Relaxed surfaces of TiSi2O6 (C2/c)

Miller indices refer to the conventional cell with roughly a = 9.8 Å, b = 8.8 Å, c = 5.4 Å, beta = 110.1°. A slab's termination, or an adsorbate's site, needn't be the most stable one. Unless it was free, the lattice is the bulk crystal's, which may come from another functional.

A (110) slab (24 O, 8 Si and 4 Ti atoms), relaxed in r2SCAN+rVV10:
36
Lattice="5.2919 0 0 1.6303 6.2589 0 0 0 26.6474" pbc="T T F"
O 2.978 0.77 7.23
O 3.452 3.635 7.432
Ti 3.825 5.444 7.909
Si 3.156 2.164 8.114
O 2.277 6.154 8.446
O 1.755 2.254 8.957
O 4.405 1.935 9.139
Si 0.544 1.254 9.372
O 4.683 5.4 9.473
O 0.71 0.788 10.93
Si 4.624 4.763 10.961
O 5.935 3.849 11.103
O 3.283 3.88 11.076
Si 1.977 3.787 12.008
O 4.579 5.911 12.137
Ti 1.326 0.667 12.622
O 1.993 2.369 12.785
O 1.948 5.102 12.995
O 4.974 1.157 13.653
O 4.93 3.889 13.862
Ti 5.596 5.592 14.025
O 2.343 0.348 14.511
Si 4.945 2.472 14.639
O 0.987 2.41 15.544
O 3.639 2.379 15.571
Si 2.298 1.496 15.687
O 6.212 5.471 15.718
O 2.239 0.858 17.175
Si 6.379 5.005 17.275
O 2.517 4.324 17.508
O 5.168 4.005 17.69
O 4.645 0.104 18.202
Si 3.766 4.095 18.533
Ti 3.097 0.815 18.738
O 3.47 2.623 19.216
O 3.944 5.489 19.417

A (11-1) slab (36 O, 12 Si and 6 Ti atoms), relaxed in r2SCAN+rVV10:
54
Lattice="6.4677 0 0 -0.7127 7.2162 0 0 0 27.5611" pbc="T T F"
O 1.203 2.422 7.442
O 2.456 5.625 7.938
Ti 1.779 3.936 8.444
Si 0.554 1.397 8.506
O 5.422 1.628 8.562
O 3.457 3.325 8.586
O 0.063 7.017 8.661
O -0.382 4.142 8.923
Si 4.895 3.017 9.194
Si 2.772 6.126 9.479
O 1.208 2.09 9.906
Ti -0.351 5.767 9.985
O 4.308 5.859 9.951
O 3.17 0.393 10.059
O 1.68 5.053 10.114
O 4.674 2.865 10.785
Si 1.98 1.072 10.929
O 0.204 7.119 11.359
O -0.358 4.765 11.816
Si 5.118 3.515 12.18
O 2.462 1.83 12.257
O 3.887 4.147 13.009
O 5.792 2.348 13.067
O 2.064 6.007 13.061
Ti 0.248 6.082 13.158
O 4.683 6.631 13.436
Si 3.476 5.541 13.696
Si 2.279 1.675 13.865
O 1.072 0.585 14.126
Ti 5.507 1.134 14.403
O 3.691 1.21 14.5
O -0.037 4.869 14.494
O 1.868 3.069 14.552
O 3.293 5.386 15.305
Si 0.637 3.701 15.382
O 6.113 2.451 15.745
O 5.551 0.098 16.202
Si 3.775 6.144 16.632
O 1.081 4.351 16.776
O 4.075 2.163 17.447
O 2.585 6.823 17.503
O 1.447 1.357 17.61
Ti 6.106 1.449 17.576
O 4.547 5.126 17.656
Si 2.983 1.09 18.082
Si 0.86 4.199 18.367
O 6.137 3.074 18.639
O 5.692 0.2 18.9
O 2.298 3.892 18.975
O 0.333 5.588 18.999
Ti 3.976 3.281 19.117
Si 5.201 5.819 19.055
O 3.299 1.591 19.623
O 4.552 4.794 20.12

A (100) slab (36 O, 12 Si and 6 Ti atoms), relaxed in r2SCAN+rVV10 with the first 24 atoms held:
54
Lattice="5.2919 0 0 0 8.6964 0 0 0 27.9826" pbc="T T F"
O 0.676 3.731 11.629
O 3.322 4.966 11.629
O 4.371 0.068 11.853
O 2.949 2.256 11.852
O 0.303 6.441 11.852
O 1.725 8.628 11.853
Si 3.013 0.732 12.4
Si 0.368 7.964 12.4
Si 0.648 3.616 13.271
Si 3.294 5.08 13.271
O 0.713 2.093 13.819
O 4.583 4.28 13.818
O 1.937 4.417 13.818
O 3.359 6.604 13.819
O 2.986 0.617 14.042
O 0.34 8.079 14.042
Ti 1.323 0.936 15.086
Ti 3.969 7.761 15.086
O 4.952 0.617 16.131
O 2.306 8.079 16.131
O 1.933 2.093 16.354
O 3.355 4.28 16.355
O 0.709 4.417 16.355
O 4.579 6.604 16.354
O 4.065 4.038 6.863
O 1.419 4.658 6.863
O 2.123 2.165 7.189
O 4.769 6.531 7.189
Si 2.595 3.701 7.478
Si 5.241 4.995 7.478
O 0.359 0.157 7.948
O 3.005 8.539 7.948
Si 1.787 0.902 8.167
Si 4.433 7.795 8.167
O 2.792 3.965 9.088
O 0.146 4.731 9.088
O 1.638 1.599 9.636
O 4.284 7.097 9.636
Ti 2.047 3.104 10.54
Ti 4.693 5.592 10.54
Si 1.997 3.606 16.859
Si 4.643 5.091 16.859
Si 4.931 0.761 17.805
Si 2.285 7.936 17.805
O 3.572 0.065 18.328
O 0.926 8.631 18.328
O 4.981 2.24 18.46
O 1.969 3.645 18.49
O 4.615 5.051 18.49
O 2.335 6.456 18.46
Ti 0.025 3.719 19.579
Ti 2.671 4.977 19.579
O 3.88 3.955 20.591
O 1.234 4.741 20.591
